Relaxed structures: BiScO3/NaTa0.5Nb0.5O3 on KTaO3(001)

Each layer is strained to the substrate's lattice, and an alloy is one ordered cell. In a superlattice, the layers' middles were held while the interfaces relaxed.

Bulk BiScO3, strained in its (001) plane, started from a⁻a⁻c⁻ tilts (BiScO3), relaxed in r2SCAN:
{"group": "Imma", "cell": {"a": 5.643, "b": 8.175, "c": 5.643}, "sites": [["Bi", "4e", 0, 0.25, 0.0307], ["O", "4e", 0, 0.25, 0.6123], ["O", "8g", 0.25, 0.0697, 0.25], ["Sc", "4b", 0, 0, 0.5]]}

Bulk NaTa0.5Nb0.5O3, strained in its (001) plane, started from a⁻a⁻c⁻ tilts (NaTa0.5Nb0.5O3), relaxed in r2SCAN:
{"group": "C2/m", "cell": {"a": 9.564, "b": 5.643, "c": 5.643, "beta": 126.14}, "sites": [["Na", "4i", 0.2499, 0.5, 0.2425], ["Nb", "2d", 0, 0.5, 0.5], ["O", "4i", 0.2498, 0.5, 0.6814], ["O", "8j", 0.0345, 0.2496, 0.7849], ["Ta", "2a", 0, 0, 0]]}

A superlattice of the two layers (11 Bi, 13 Na, 7 Nb, 72 O, 11 Sc and 6 Ta atoms), relaxed in r2SCAN:
120
Lattice="5.643 0 0 0 5.643 0 0.0091 0 47.4108" pbc="T T T"
O 3.976 1.328 0.477
O 4.456 4.019 0.503
O 0.607 0.186 2.03
Bi 5.471 2.606 2.038
O 2.288 3.049 1.998
Bi 2.814 5.396 1.97
O 3.996 1.198 3.532
O 4.569 3.943 3.618
Sc 0 0.023 4.043
Sc 2.831 2.834 4.053
O 1.093 1.753 4.517
O 1.795 4.602 4.466
Bi 2.767 0.203 6.09
O 3.465 2.66 6.087
Bi 0.045 3.024 6.076
O 5.006 5.487 6.082
O 1.061 1.74 7.659
O 1.761 4.562 7.659
Sc 5.643 0 8.112
Sc 2.821 2.821 8.112
O 3.882 1.081 8.565
O 4.582 3.903 8.565
O 0.639 0.169 10.14
Bi 5.594 2.619 10.14
O 2.183 2.99 10.14
Bi 2.87 5.44 10.14
O 3.882 1.081 11.715
O 4.582 3.903 11.715
Sc 5.643 0 12.168
Sc 2.821 2.821 12.168
O 1.061 1.74 12.621
O 1.761 4.562 12.621
Bi 2.773 0.203 14.196
O 3.46 2.653 14.196
Bi 0.049 3.024 14.196
O 5.004 5.474 14.196
O 1.038 1.758 15.793
O 1.748 4.57 15.774
Sc 2.833 2.844 16.235
Sc 5.633 5.634 16.219
O 3.851 1.07 16.662
O 4.544 3.941 16.71
Bi 2.892 5.481 18.221
O 0.633 0.211 18.252
Bi 0.027 2.567 18.322
O 2.218 2.978 18.259
O 3.908 1.092 19.775
O 4.615 3.852 20.06
Sc 0.009 0.043 20.317
Sc 2.815 2.797 20.312
O 1.016 1.779 20.538
O 1.579 4.422 20.841
Bi 0.129 3.204 22.041
Na 2.796 0.179 22.332
O 3.216 2.636 22.378
O 5.171 5.497 22.38
O 1.38 1.378 23.985
O 1.43 4.201 23.951
Ta 5.63 0.146 24.28
Nb 2.865 2.932 24.255
O 4.236 1.367 24.61
O 4.234 4.179 24.564
O 2.414 2.705 26.194
Na 5.631 3.054 26.249
O 0.401 5.506 26.19
Na 2.838 0.221 26.256
O 4.381 1.518 27.836
O 4.078 4.34 27.835
Nb 0.019 0.156 28.11
Ta 2.799 2.972 28.099
O 1.531 1.258 28.375
O 1.292 4.079 28.39
O 3.208 2.786 30.034
O 5.255 5.619 30.032
Na 2.811 0.069 30.08
Na 0.011 2.903 30.083
O 1.41 1.41 31.697
O 1.413 4.236 31.697
Ta 5.647 0 31.963
Nb 2.825 2.821 31.963
O 4.237 1.407 32.229
O 4.24 4.233 32.229
O 0.391 0.001 33.895
O 2.439 2.822 33.893
Na 5.605 2.82 33.894
Na 2.868 5.642 33.895
O 4.233 1.411 35.559
O 4.236 4.229 35.559
Nb 5.648 0 35.825
Ta 2.826 2.821 35.825
O 1.417 1.414 36.091
O 1.42 4.232 36.091
Na 2.785 0.001 37.755
Na 0.048 2.823 37.756
O 3.213 2.821 37.757
O 5.262 5.642 37.755
O 1.303 1.538 39.41
O 1.529 4.361 39.41
Nb 2.812 2.653 39.666
Ta 0.021 5.477 39.698
O 4.087 1.283 39.944
O 4.385 4.102 39.957
O 0.381 0.102 41.601
Na 5.604 2.54 41.589
O 2.438 2.912 41.604
Na 2.866 5.383 41.585
O 4.116 1.301 43.256
O 4.367 4.092 43.257
Ta 2.813 2.651 43.492
Nb 0.022 5.444 43.567
O 1.353 1.49 43.797
O 1.529 4.305 43.806
Na 5.583 2.627 45.316
Na 2.869 5.593 45.336
O 5.249 0.014 45.41
O 3.242 2.806 45.478
O 1.191 1.807 47.16
O 1.867 4.593 47.227
Nb 2.739 2.833 47.336
Sc 0.047 5.62 47.398
